Relaxed structures from a DFT study of a Si vacancy near the interface of SiO2 on Si0.75Ge0.25(110) strained to Si

They can include metastable forms and reference structures, such as a clean host or a free molecule. Learned potentials proposed many of the starting structures, and made any amorphous part.

A periodic cell (Ge24H6O73Si127), relaxed in r2SCAN:
230
Lattice="10.8886 0 0 0 11.5491 0 -0.1192 0.8476 31.2664" pbc="T T T"
Si 1.547 4.176 0.539
Si 8.004 2.266 0.601
Si 7.976 6.141 0.617
Si 1.462 0.424 0.683
Si 2.92 6.1 0.692
Si 1.557 7.999 0.721
Si 2.928 2.272 0.802
Si 6.685 4.196 0.803
Si 2.792 10.022 0.821
Si 8.093 10.003 0.833
Si 6.717 0.329 0.899
Si 6.725 8.106 0.853
Si 0.031 4.185 2.398
Si 9.53 6.106 2.432
Si 9.394 2.402 2.503
Si 10.802 0.455 2.555
Ge 0.039 8.036 2.578
Si 9.552 10.009 2.65
Si 4.056 6.08 2.741
Si 4.1 2.216 2.812
Ge 5.461 4.151 2.804
Ge 5.401 8.044 2.804
Si 4.133 10.062 2.788
Si 5.593 0.423 2.951
Si 8.225 6.055 4.448
Si 1.21 0.303 4.537
Si 1.244 4.146 4.454
Ge 2.619 2.212 4.639
Si 7.025 4.046 4.552
Si 2.653 6.026 4.603
Si 1.328 7.966 4.605
Ge 2.658 9.943 4.644
Ge 8.209 9.915 4.639
Si 6.815 7.96 4.674
Si 7.044 0.461 4.913
Ge 9.045 1.924 6.276
Ge 10.656 3.961 6.352
Si 9.482 6.033 6.433
Si 10.766 0.215 6.471
Si 5.564 4.062 6.464
Si 4.113 5.973 6.458
Si -0.006 7.905 6.543
Si 5.455 0.218 6.624
Ge 4.085 2.184 6.582
Si 5.417 7.933 6.566
Si 9.524 9.805 6.603
Si 4.067 9.873 6.577
Ge 1.284 0.243 8.437
Si 1.212 3.993 8.379
Ge 2.675 5.926 8.399
Ge 8.104 6.009 8.396
Si 8.068 2.106 8.475
Si 2.67 2.179 8.502
Si 6.755 4.045 8.472
Si 1.34 7.924 8.461
Si 6.725 7.951 8.521
Si 2.691 9.834 8.49
Si 8.122 9.843 8.506
Si 6.736 11.747 8.569
Si 9.462 2.129 10.38
Si 10.842 4.026 10.375
Ge 5.384 4.072 10.435
Si 4.013 6.006 10.392
Ge 9.515 6.007 10.377
Si 5.368 7.922 10.45
Si 0.005 7.953 10.417
Si 9.498 9.839 10.409
Si 10.829 11.767 10.429
Si 3.968 2.156 10.453
Si 3.978 9.808 10.469
Ge 5.345 11.754 10.49
Si 8.1 2.143 12.31
Si 1.282 4.052 12.33
Ge 2.644 6.011 12.339
Si 2.646 2.143 12.389
Si 6.75 4.047 12.393
Ge 8.103 6.007 12.364
Si 6.697 7.939 12.411
Si 1.275 7.964 12.406
Si 2.669 9.845 12.424
Ge 8.129 9.842 12.374
Si 1.316 11.758 12.353
Si 6.745 11.784 12.415
Ge 9.488 2.176 14.245
Si 4.03 2.132 14.296
Si 5.401 4.032 14.321
Si -0.024 4.112 14.283
Ge 4.072 6.023 14.319
Si 9.493 6.021 14.295
Ge -0.018 11.739 14.339
Si 5.392 11.784 14.334
Si 10.827 7.935 14.352
Si 5.399 7.989 14.385
Si 9.452 9.82 14.368
Si 4.004 9.876 14.389
Si 1.426 4.067 16.148
Ge 8.055 6.017 16.194
Si 2.748 2.135 16.253
Ge 8.177 2.161 16.272
Si 6.712 4.056 16.264
Si 2.704 6 16.259
Si 8.053 9.873 16.26
Si 1.325 11.813 16.326
Si 6.731 11.793 16.263
Ge 1.279 7.937 16.36
Si 6.667 7.982 16.382
Si 2.685 9.887 16.377
Si 0.171 4.171 18.077
Si 9.496 5.915 18.053
Si 4.08 2.15 18.209
Si 9.645 2.302 18.183
Si 5.413 4.077 18.237
Si 4.012 5.965 18.203
Si 9.387 9.948 18.169
Si 5.429 11.773 18.218
Si 10.642 7.951 18.254
Si -0.055 11.787 18.258
Si 5.271 7.919 18.365
Si 3.981 9.946 18.381
H 3.154 2.138 19.382
O 8.606 2.73 19.394
O 8.565 5.483 19.35
O 1.029 4.318 19.496
O 6.412 11.729 19.542
O 6.358 4.074 19.598
O 3.075 5.979 19.556
O 8.507 10.102 19.561
O 0.838 11.561 19.623
O 6.091 7.665 19.795
O 3.109 10.246 19.761
Si 7.938 4.107 19.939
Si 1.893 5.327 20.436
Si 0.259 7.913 20.535
Si 7.411 10.863 20.469
Si 1.758 10.635 20.586
O 0.986 6.534 21.014
O 1.058 9.243 21.015
H 9.821 7.953 21.177
Si 6.108 8.186 21.322
O 6.636 9.716 21.307
O 8.251 4.127 21.498
O 8.077 11.899 21.514
O 2.505 4.519 21.682
O 1.965 11.467 21.945
O 4.631 8.209 22.001
O 6.997 7.215 22.289
O 3.114 2.111 22.577
O 4.966 4.001 22.584
Si 3.371 3.699 22.746
Si 8.737 4.614 22.94
Si 7.711 0.85 23.011
O 6.625 2.037 23.017
O 9.204 6.173 22.994
Si 2.099 0.99 23.148
O 9.984 3.731 23.432
Si 8.125 7.293 23.47
O 0.725 1.704 23.628
Si 6.103 3.441 23.611
Si 4.464 8.347 23.609
O 8.435 8.89 23.624
O 9.052 1.287 23.772
O 7.391 4.401 23.837
O 7.027 11.183 23.793
O 3.226 9.296 23.976
Si 10.229 2.308 24.171
O 4.145 6.879 24.234
O 5.844 8.933 24.24
O 2.951 4.057 24.28
Si 7.252 9.724 24.401
O 2.702 11.793 24.456
O 0.807 10.085 24.834
H 0.387 9.223 24.865
O 7.871 6.886 25.039
Si 2.406 10.283 24.967
O 5.366 3.304 25.056
Si 3.916 3.819 25.572
O 10.145 2.571 25.776
Si 3.635 6.727 25.768
O 2.035 7.01 25.858
O 7.64 9.92 25.959
O 10.328 7.246 26.132
O 9.148 4.947 26.331
O 4.009 5.255 26.326
Si 8.858 6.538 26.28
H 6.787 0.724 26.507
O 3.307 2.694 26.54
O 2.896 10.054 26.499
O 4.399 7.872 26.605
Si 9.502 3.49 26.946
Si 0.841 7.092 26.943
Si 6.836 10.895 26.994
O 5.352 10.316 27.15
Si 4.109 9.32 27.275
O 8.146 2.878 27.599
O 8.171 7.098 27.627
O 1.402 1.361 27.82
O 0.89 5.796 27.876
O 1.076 8.34 27.93
Si 2.691 2.316 27.972
O 10.515 3.615 28.208
O 7.532 10.845 28.454
O 9.899 12.056 28.582
O 2.219 3.683 28.71
Si 0.829 4.502 28.816
O 3.887 8.981 28.846
O 9.759 9.45 28.77
O 3.77 1.524 28.89
O 7.33 5.024 28.882
Si 7.468 3.428 28.968
Si 7.44 6.619 28.978
Si 0.574 12.174 28.992
O 5.968 2.854 29.099
O 5.955 7.263 29.077
Si 0.443 9.235 29.1
O 1.177 10.677 29.144
Si 8.98 10.826 29.125
Si 4.797 8.091 29.853
Si 4.826 2.12 29.963
O 8.364 3.028 30.267
O 8.339 7.023 30.28
O 0.693 1.379 30.424
O 0.603 4.917 30.363
O 0.603 8.601 30.576
O 3.822 7.075 30.656
O 8.886 10.937 30.729
O 5.517 0.998 30.902
O 4.002 3.136 30.917
O 5.53 9.108 30.873
H 3.548 10.93 30.893
H 5.584 5.125 30.961

A periodic cell (Ge24H6O73Si127), relaxed in r2SCAN:
230
Lattice="10.8886 0 0 0 11.5491 0 -0.1192 0.8476 31.2664" pbc="T T T"
Si 1.541 0.269 0.613
Si 7.98 2.078 0.564
Si 1.52 4.027 0.572
Si 7.976 6.022 0.653
Si 1.553 7.819 0.691
Si 2.77 9.825 0.707
Si 6.649 0.161 0.793
Si 2.951 2.159 0.781
Si 2.951 5.928 0.752
Si 8.088 9.872 0.808
Si 6.757 4.044 0.903
Si 6.715 7.978 0.861
Si 9.465 2.065 2.382
Si 0.023 0.246 2.461
Si 10.862 4.021 2.475
Si 9.507 5.964 2.483
Ge 0.043 7.884 2.559
Si 9.576 9.858 2.603
Si 5.381 0.195 2.731
Si 3.996 9.861 2.713
Si 4.11 2.147 2.8
Si 4.175 5.893 2.788
Ge 5.399 7.934 2.817
Ge 5.662 3.944 3.003
Si 1.199 0.308 4.519
Si 6.89 0.283 4.493
Si 1.269 4.148 4.487
Si 8.236 5.998 4.537
Ge 2.627 2.202 4.629
Si 2.695 6.014 4.593
Si 1.333 7.938 4.594
Ge 2.627 9.93 4.638
Ge 8.222 9.86 4.575
Si 6.823 7.906 4.685
Si 7.144 3.936 4.95
Ge 9.082 2.45 6.287
Si 10.637 0.451 6.368
Si 5.539 0.342 6.48
Ge 10.816 4.192 6.477
Si 4.087 6.072 6.502
Si 9.525 6.185 6.488
Si 0.005 8.064 6.537
Si 4.11 9.976 6.523
Ge 4.089 2.247 6.578
Si 5.497 4.181 6.605
Si 5.426 8.012 6.571
Si 9.508 9.968 6.558
Ge 1.215 0.392 8.361
Ge 8.111 6.117 8.426
Si 2.694 9.999 8.436
Si 6.79 0.336 8.467
Si 2.679 2.268 8.502
Si 8.093 2.283 8.479
Si 1.305 4.151 8.46
Ge 2.7 6.095 8.457
Si 1.356 8.076 8.457
Si 6.737 8.064 8.523
Si 8.134 9.958 8.478
Si 6.731 4.172 8.574
Ge 5.388 0.328 10.418
Si 10.83 0.336 10.407
Si 9.472 2.253 10.389
Si -0.023 4.143 10.403
Ge 9.537 6.127 10.393
Si 4.034 6.152 10.433
Si 0.016 8.086 10.414
Si 3.984 9.954 10.429
Si 9.499 9.959 10.395
Si 3.979 2.254 10.453
Ge 5.364 4.195 10.505
Si 5.382 8.062 10.453
Si 8.11 2.249 12.314
Si 1.302 4.156 12.349
Si 1.318 11.861 12.339
Si 6.755 0.339 12.383
Si 2.657 2.237 12.389
Si 6.759 4.151 12.43
Ge 2.647 6.127 12.358
Ge 8.111 6.115 12.373
Si 1.285 8.082 12.403
Si 6.708 8.055 12.414
Si 2.687 9.961 12.402
Ge 8.143 9.952 12.369
Ge 9.497 2.265 14.248
Si 4.038 2.216 14.3
Si 5.406 4.12 14.345
Si -0.015 4.2 14.291
Ge 4.08 6.115 14.332
Si 9.505 6.115 14.302
Ge -0.007 11.828 14.335
Si 5.405 11.871 14.314
Si -0.051 8.032 14.35
Si 5.408 8.082 14.388
Si 9.461 9.914 14.364
Si 4.013 9.969 14.377
Si 1.435 4.139 16.151
Ge 8.063 6.093 16.201
Si 2.757 2.205 16.258
Ge 8.186 2.231 16.272
Si 6.724 4.13 16.277
Si 2.708 6.075 16.265
Si 8.064 9.948 16.257
Si 1.33 11.886 16.331
Si 6.739 11.866 16.254
Ge 1.287 8.013 16.36
Si 6.677 8.058 16.384
Si 2.694 9.963 16.368
Si 0.175 4.222 18.075
Si 9.501 5.967 18.06
Si 4.094 2.21 18.214
Si 9.65 2.353 18.185
Si 5.423 4.139 18.242
Si 4.016 6.022 18.204
Si 9.395 9.993 18.17
Si 5.439 11.827 18.216
Si 10.653 8 18.255
Si -0.05 11.837 18.268
Si 5.278 7.972 18.366
Si 3.992 10 18.372
H 3.167 2.199 19.386
O 8.606 2.779 19.391
O 8.58 5.532 19.365
O 1.038 4.36 19.491
O 6.421 11.758 19.541
O 6.363 4.137 19.606
O 3.086 6.023 19.563
O 8.499 10.112 19.554
O 0.846 11.603 19.633
O 6.087 7.694 19.798
O 3.115 10.285 19.751
Si 7.943 4.155 19.944
Si 1.906 5.358 20.436
Si 0.269 7.939 20.538
Si 7.409 10.875 20.466
Si 1.766 10.662 20.582
O 0.999 6.562 21.022
O 1.068 9.27 21.008
H 9.833 7.974 21.186
Si 6.102 8.203 21.33
O 6.629 9.734 21.311
O 8.249 4.152 21.504
O 8.09 11.893 21.518
O 2.519 4.524 21.666
O 4.623 8.223 22.009
O 1.983 11.471 21.953
O 6.988 7.227 22.297
O 3.129 2.108 22.584
O 4.975 3.997 22.579
Si 3.378 3.7 22.733
Si 7.72 0.839 23.014
O 6.632 2.024 23.002
Si 8.733 4.609 22.955
O 9.192 6.17 23.02
Si 2.117 0.985 23.16
O 9.985 3.724 23.434
Si 8.107 7.286 23.489
O 0.741 1.701 23.629
Si 6.102 3.418 23.607
Si 4.449 8.337 23.618
O 8.42 8.881 23.653
O 9.063 1.279 23.769
O 7.036 11.181 23.811
O 7.388 4.377 23.85
O 3.2 9.266 24.002
Si 10.241 2.298 24.166
O 4.142 6.854 24.219
O 2.949 4.062 24.263
O 5.821 8.938 24.252
Si 7.235 9.719 24.419
O 2.715 11.778 24.467
H 0.372 9.245 24.931
O 0.804 10.1 24.876
O 5.348 3.249 25.041
Si 2.407 10.273 24.995
O 7.842 6.867 25.056
Si 3.902 3.781 25.554
Si 3.621 6.67 25.747
O 10.167 2.549 25.772
O 2.012 6.9 25.833
O 7.609 9.896 25.981
O 10.306 7.178 26.142
O 9.109 4.894 26.321
O 4.026 5.21 26.316
Si 8.829 6.487 26.289
O 3.249 2.661 26.499
O 2.907 10.031 26.524
O 4.363 7.819 26.593
H 6.715 12.212 26.602
Si 9.484 3.444 26.935
Si 0.83 7.011 26.928
Si 6.806 10.825 27.055
Si 4.081 9.24 27.313
O 5.344 10.212 27.255
O 8.128 2.799 27.556
O 8.147 7.019 27.651
O 1.373 1.268 27.776
Si 2.644 2.249 27.926
O 0.87 5.746 27.907
O 1.098 8.288 27.868
O 10.47 3.572 28.218
O 7.541 10.741 28.491
O 9.903 11.944 28.574
O 2.174 3.598 28.698
O 3.736 1.448 28.817
Si 0.798 4.437 28.831
O 9.778 9.336 28.772
Si 7.446 3.318 28.933
O 7.384 4.92 28.932
O 3.847 8.829 28.869
O 5.918 2.814 29.01
Si 7.434 6.518 29.004
Si 0.579 12.074 28.967
O 5.925 7.106 29.089
Si 0.466 9.122 29.083
Si 9 10.712 29.131
O 1.179 10.576 29.16
Si 4.813 2.025 29.874
Si 4.768 7.934 29.867
O 8.303 2.822 30.224
O 8.318 6.943 30.31
O 0.722 1.304 30.384
O 0.582 4.828 30.388
O 0.65 8.402 30.518
O 5.55 0.857 30.716
O 3.803 6.908 30.675
O 8.926 10.817 30.736
O 4.022 3.002 30.894
O 5.513 8.944 30.885
H 3.618 10.688 30.853
H 5.532 4.973 31.181

A periodic cell (Ge24H6O73Si127, charge +1, net moment 1 μB), relaxed in r2SCAN:
230
Lattice="10.8886 0 0 0 11.5491 0 -0.1192 0.8476 31.2664" pbc="T T T"
Si 8.001 2.147 0.534
Si 1.568 4.101 0.514
Si 1.553 0.304 0.597
Si 7.989 6.059 0.625
Si 2.978 5.99 0.713
Si 1.562 7.87 0.694
Si 2.8 9.873 0.705
Si 6.694 0.212 0.811
Si 2.953 2.202 0.755
Si 6.735 8.018 0.846
Si 8.103 9.909 0.8
Si 6.748 4.096 0.869
Si 9.643 2.204 2.21
Si 0.071 4.138 2.413
Si 0.048 0.286 2.466
Si 9.515 6.014 2.458
Ge 0.044 7.939 2.564
Si 9.572 9.918 2.602
Si 4.024 9.891 2.725
Si 5.4 0.27 2.751
Si 4.079 2.185 2.795
Si 4.158 5.939 2.767
Ge 5.419 7.957 2.804
Ge 5.62 3.987 2.945
Si 1.207 0.307 4.528
Si 1.276 4.163 4.476
Si 8.239 5.979 4.515
Ge 2.616 2.208 4.635
Si 2.697 6.025 4.592
Si 1.326 7.943 4.598
Ge 8.242 9.843 4.599
Ge 2.631 9.929 4.641
Si 6.809 7.883 4.691
Si 6.645 11.587 4.685
Si 7.073 3.943 4.879
Ge 9.093 2.337 6.273
Si 10.666 0.384 6.395
Ge 10.788 4.143 6.445
Si 4.077 6.039 6.506
Si 9.503 6.141 6.484
Si -0.005 8.015 6.546
Si 5.408 0.275 6.634
Ge 4.045 2.239 6.599
Si 5.489 4.143 6.598
Si 5.419 7.972 6.588
Si 4.042 9.894 6.572
Si 9.506 9.922 6.595
Ge 1.214 0.343 8.394
Ge 8.101 6.076 8.431
Si 6.772 0.285 8.531
Si 2.652 2.236 8.527
Si 8.071 2.232 8.462
Si 1.267 4.104 8.456
Ge 2.68 6.042 8.459
Si 1.321 8.014 8.482
Si 6.724 8.02 8.54
Si 2.653 9.93 8.487
Si 8.119 9.912 8.504
Si 6.723 4.132 8.566
Si 10.812 0.296 10.425
Si 9.453 2.211 10.385
Si 10.839 4.104 10.408
Si 4.015 6.104 10.438
Ge 9.511 6.084 10.41
Si -0.01 8.037 10.439
Si 9.485 9.917 10.417
Ge 5.363 0.289 10.464
Si 3.963 2.221 10.471
Ge 5.356 4.154 10.505
Si 5.365 8.015 10.466
Si 3.97 9.906 10.458
Si 8.092 2.214 12.317
Si 2.64 2.205 12.403
Si 1.283 4.121 12.355
Si 6.743 4.115 12.437
Ge 2.633 6.088 12.368
Ge 8.091 6.078 12.389
Si 1.27 8.042 12.42
Si 6.691 8.017 12.427
Si 2.668 9.923 12.422
Ge 8.124 9.915 12.387
Si 1.305 11.827 12.354
Si 6.741 11.853 12.412
Si 4.023 2.188 14.312
Ge 9.484 2.236 14.251
Si -0.03 4.171 14.299
Ge 4.067 6.084 14.342
Si 9.491 6.085 14.313
Ge -0.023 11.799 14.347
Si 5.387 11.843 14.336
Si 5.391 4.09 14.355
Si 10.823 8 14.366
Si 5.391 8.052 14.398
Si 3.998 9.939 14.393
Si 9.449 9.883 14.378
Si 1.421 4.116 16.161
Ge 8.05 6.067 16.21
Si 2.742 2.183 16.269
Ge 8.174 2.209 16.277
Si 6.711 4.105 16.288
Si 2.695 6.051 16.274
Si 8.05 9.924 16.267
Si 6.728 11.844 16.266
Si 1.318 11.863 16.338
Ge 1.274 7.988 16.374
Si 6.666 8.033 16.389
Si 2.679 9.938 16.38
Si 0.165 4.207 18.09
Si 9.49 5.952 18.07
Si 4.078 2.19 18.225
Si 9.641 2.337 18.192
Si 4.006 6.006 18.214
Si 9.386 9.978 18.178
Si 5.426 11.812 18.226
Si 5.408 4.119 18.257
Si 10.64 7.984 18.268
Si -0.061 11.82 18.275
Si 5.27 7.956 18.369
Si 3.982 9.982 18.38
H 3.147 2.175 19.393
O 8.584 2.762 19.383
O 8.558 5.516 19.363
O 1.031 4.349 19.502
O 6.412 11.751 19.546
O 6.347 4.118 19.619
O 3.071 6.018 19.567
O 8.493 10.111 19.56
O 0.839 11.588 19.634
O 6.093 7.692 19.792
O 3.105 10.266 19.755
Si 7.93 4.138 19.949
Si 1.897 5.351 20.448
Si 7.405 10.877 20.473
Si 0.26 7.933 20.551
Si 1.761 10.653 20.589
O 0.987 6.553 21.031
O 1.059 9.264 21.021
H 9.82 7.972 21.19
Si 6.106 8.201 21.325
O 6.629 9.733 21.315
O 8.259 4.135 21.504
O 8.085 11.903 21.516
O 2.519 4.525 21.677
O 1.988 11.473 21.949
O 4.627 8.218 21.999
O 6.995 7.224 22.287
O 3.139 2.113 22.582
O 4.979 4.008 22.588
Si 3.385 3.704 22.741
Si 8.745 4.613 22.949
Si 7.723 0.852 23.014
O 6.633 2.034 23.012
O 9.203 6.175 23.003
Si 2.124 0.991 23.153
O 9.999 3.736 23.433
Si 8.12 7.292 23.471
O 0.748 1.707 23.62
Si 6.111 3.434 23.613
Si 4.463 8.342 23.608
O 8.433 8.887 23.633
O 9.068 1.293 23.765
O 7.401 4.39 23.848
O 7.047 11.19 23.811
O 3.214 9.273 23.99
Si 10.251 2.308 24.158
O 4.165 6.864 24.222
O 5.836 8.944 24.239
O 2.956 4.06 24.274
Si 7.25 9.723 24.405
O 2.719 11.786 24.462
H 0.39 9.229 24.824
O 0.807 10.092 24.854
O 7.86 6.88 25.042
Si 2.409 10.277 24.975
O 5.366 3.279 25.054
Si 3.917 3.801 25.563
Si 3.642 6.697 25.749
O 10.182 2.558 25.767
O 2.037 6.955 25.824
O 7.628 9.896 25.969
O 10.328 7.208 26.123
O 9.141 4.918 26.31
O 4.024 5.232 26.325
Si 8.855 6.51 26.267
O 3.285 2.677 26.521
O 2.898 10.04 26.51
O 4.389 7.844 26.598
H 6.779 12.238 26.571
Si 9.502 3.464 26.919
Si 0.849 7.037 26.911
Si 6.829 10.848 27.021
O 5.347 10.273 27.196
Si 4.099 9.281 27.283
O 8.135 2.835 27.537
O 8.182 7.042 27.635
O 1.388 1.286 27.777
Si 2.662 2.262 27.936
O 0.901 5.743 27.853
O 1.103 8.284 27.898
O 10.48 3.587 28.213
O 7.538 10.757 28.477
O 9.905 11.967 28.56
O 2.186 3.606 28.715
Si 0.814 4.458 28.803
O 9.776 9.358 28.776
O 3.736 1.458 28.853
Si 7.443 3.357 28.902
O 7.352 4.957 28.912
O 3.881 8.905 28.853
O 5.926 2.822 28.998
Si 7.453 6.554 28.978
Si 0.58 12.093 28.957
O 5.962 7.182 29.076
Si 0.464 9.145 29.085
Si 8.997 10.737 29.114
O 1.181 10.598 29.159
Si 4.803 8.011 29.841
Si 4.827 2.053 29.882
O 8.305 2.875 30.2
O 8.343 6.956 30.292
O 0.711 1.317 30.383
O 0.601 4.887 30.355
O 0.639 8.456 30.54
O 3.844 6.985 30.659
O 8.924 10.858 30.724
O 5.565 0.91 30.763
O 4.051 3.046 30.902
O 5.539 9.017 30.874
H 3.646 10.723 30.852
H 5.546 5.017 31.123

A periodic cell (Ge24H6O73Si127, charge +1, net moment 1 μB), relaxed in r2SCAN:
230
Lattice="10.8886 0 0 0 11.5491 0 -0.1192 0.8476 31.2664" pbc="T T T"
Si 8.014 2.191 0.545
Si 1.568 4.137 0.514
Si 1.559 0.34 0.605
Si 7.992 6.104 0.613
Si 2.949 6.049 0.689
Si 1.565 7.942 0.707
Si 2.954 2.235 0.764
Si 6.742 4.145 0.836
Si 6.74 8.065 0.842
Si 2.846 9.936 0.752
Si 8.106 9.961 0.81
Si 6.708 0.273 0.865
Si 9.65 2.238 2.225
Si 0.074 4.168 2.403
Si 9.522 6.05 2.442
Si 0.054 0.31 2.479
Ge 0.045 7.978 2.573
Si 9.566 9.954 2.624
Si 4.094 6.041 2.745
Si 4.086 2.189 2.798
Ge 5.505 4.077 2.841
Ge 5.424 8.012 2.802
Si 4.114 10.007 2.763
Si 5.547 0.372 2.89
Si 1.227 0.294 4.536
Si 1.264 4.147 4.464
Si 8.233 6.052 4.485
Ge 2.624 2.205 4.637
Si 2.673 6.026 4.598
Si 1.329 7.959 4.6
Ge 2.667 9.929 4.641
Ge 8.231 9.928 4.622
Si 6.814 7.974 4.688
Si 6.974 0.439 4.824
Si 6.848 4.182 4.759
Ge 9.062 2.06 6.261
Si 10.746 0.269 6.448
Ge 10.7 4.03 6.378
Si 4.054 6.054 6.506
Si 9.481 6.077 6.466
Si -0.002 7.946 6.544
Si 5.458 0.268 6.614
Ge 4.047 2.204 6.607
Si 5.443 4.135 6.609
Si 5.42 7.971 6.583
Si 4.07 9.912 6.574
Si 9.517 9.854 6.601
Ge 1.252 0.287 8.437
Si 1.217 4.041 8.415
Ge 2.644 5.99 8.446
Ge 8.097 6.047 8.422
Si 2.649 2.206 8.529
Si 8.053 2.159 8.46
Si 6.736 4.095 8.541
Si 1.316 7.984 8.48
Si 6.721 7.991 8.539
Si 2.682 9.883 8.488
Si 8.119 9.881 8.509
Si 6.738 0.239 8.559
Si 9.448 2.171 10.376
Si 10.829 4.065 10.394
Ge 9.508 6.05 10.403
Si 4.002 6.054 10.423
Si -0.012 8.002 10.438
Si 9.479 9.881 10.423
Si 10.81 11.805 10.437
Si 3.959 2.189 10.473
Ge 5.363 4.113 10.487
Si 5.359 7.965 10.463
Si 3.967 9.855 10.471
Ge 5.344 11.794 10.486
Si 8.087 2.179 12.312
Si 1.274 4.087 12.346
Si 2.635 2.175 12.404
Si 6.74 4.083 12.429
Ge 2.63 6.049 12.363
Ge 8.09 6.044 12.384
Si 1.265 8.005 12.421
Si 6.684 7.977 12.425
Si 2.661 9.885 12.429
Ge 8.115 9.879 12.389
Si 1.302 11.794 12.362
Si 6.733 11.82 12.421
Ge 9.479 2.207 14.247
Si 4.019 2.162 14.313
Si -0.035 4.142 14.295
Ge 4.062 6.053 14.339
Si 9.486 6.054 14.311
Ge -0.029 11.769 14.35
Si 5.381 11.815 14.343
Si 5.389 4.062 14.35
Si 5.386 8.021 14.397
Si 10.818 7.968 14.366
Si 3.993 9.909 14.396
Si 9.442 9.852 14.379
Si 1.416 4.092 16.159
Ge 8.046 6.043 16.206
Si 2.737 2.16 16.269
Ge 8.17 2.186 16.275
Si 6.705 4.081 16.287
Si 2.691 6.026 16.273
Si 8.044 9.9 16.268
Si 1.314 11.84 16.339
Si 6.724 11.82 16.269
Ge 1.269 7.964 16.374
Si 6.66 8.008 16.389
Si 2.674 9.914 16.382
Si 0.161 4.19 18.091
Si 9.487 5.935 18.067
Si 4.072 2.171 18.225
Si 9.637 2.32 18.19
Si 4.003 5.987 18.215
Si 9.381 9.962 18.177
Si 5.422 11.794 18.227
Si 5.403 4.099 18.258
Si 10.636 7.968 18.267
Si -0.065 11.803 18.273
Si 5.265 7.939 18.37
Si 3.977 9.964 18.382
H 3.141 2.155 19.394
O 8.578 2.746 19.38
O 8.549 5.501 19.355
O 1.027 4.334 19.503
O 6.407 11.741 19.546
O 6.343 4.099 19.62
O 3.065 6.004 19.566
O 8.492 10.104 19.561
O 0.833 11.573 19.633
O 6.091 7.682 19.792
O 3.101 10.254 19.757
Si 7.926 4.123 19.946
Si 1.891 5.339 20.449
Si 7.404 10.87 20.474
Si 0.256 7.924 20.551
Si 1.757 10.643 20.591
O 0.98 6.542 21.029
O 1.056 9.253 21.024
H 9.815 7.966 21.186
Si 6.105 8.195 21.324
O 6.628 9.727 21.314
O 8.266 4.127 21.498
O 8.082 11.902 21.513
O 2.512 4.523 21.684
O 1.982 11.47 21.948
O 4.625 8.213 21.997
O 6.994 7.22 22.287
O 3.135 2.113 22.579
O 4.976 4.01 22.588
Si 3.382 3.702 22.746
Si 8.748 4.616 22.941
Si 7.721 0.855 23.009
O 6.632 2.039 23.01
O 9.206 6.178 22.993
Si 2.119 0.992 23.15
O 10.002 3.741 23.432
Si 8.123 7.294 23.467
O 0.744 1.708 23.619
Si 6.113 3.441 23.61
Si 4.462 8.346 23.605
O 8.433 8.89 23.626
O 9.065 1.298 23.761
O 7.402 4.397 23.838
O 7.044 11.192 23.804
O 3.215 9.281 23.982
Si 10.248 2.312 24.157
O 4.161 6.872 24.226
O 5.837 8.946 24.234
O 2.961 4.055 24.282
Si 7.251 9.726 24.399
O 2.716 11.79 24.459
H 0.391 9.23 24.815
O 0.807 10.094 24.848
O 7.868 6.884 25.037
Si 2.408 10.281 24.969
O 5.377 3.294 25.055
Si 3.928 3.812 25.569
O 10.175 2.564 25.766
Si 3.647 6.713 25.757
O 2.044 6.982 25.841
O 7.631 9.905 25.963
O 10.334 7.224 26.123
O 9.148 4.932 26.316
O 4.026 5.246 26.327
Si 8.862 6.523 26.266
O 3.316 2.688 26.54
O 2.898 10.047 26.503
H 6.785 12.257 26.535
O 4.402 7.86 26.6
Si 9.508 3.476 26.922
Si 0.85 7.061 26.922
Si 6.833 10.874 27.004
O 5.35 10.3 27.181
Si 4.107 9.302 27.275
O 8.143 2.852 27.551
O 8.184 7.067 27.627
O 1.403 1.323 27.786
O 0.899 5.764 27.86
O 1.092 8.303 27.917
Si 2.683 2.289 27.954
O 10.495 3.598 28.209
O 7.539 10.805 28.463
O 9.909 12.011 28.562
O 2.201 3.639 28.718
Si 0.821 4.476 28.804
O 3.888 8.94 28.847
O 9.771 9.405 28.776
O 3.747 1.489 28.887
Si 7.457 3.384 28.915
O 7.346 4.984 28.895
O 5.951 2.826 29.037
Si 7.453 6.58 28.97
Si 0.586 12.129 28.957
O 5.965 7.213 29.074
Si 0.458 9.19 29.087
O 1.189 10.634 29.138
Si 8.993 10.785 29.112
Si 4.808 8.049 29.839
Si 4.831 2.089 29.922
O 8.335 2.938 30.215
O 8.348 6.982 30.281
O 0.714 1.337 30.392
O 0.601 4.901 30.357
O 0.626 8.541 30.561
O 3.843 7.03 30.657
O 8.909 10.91 30.721
O 5.536 0.962 30.849
O 4.048 3.113 30.907
O 5.548 9.056 30.866
H 3.65 10.768 30.864
H 5.595 5.056 31.036
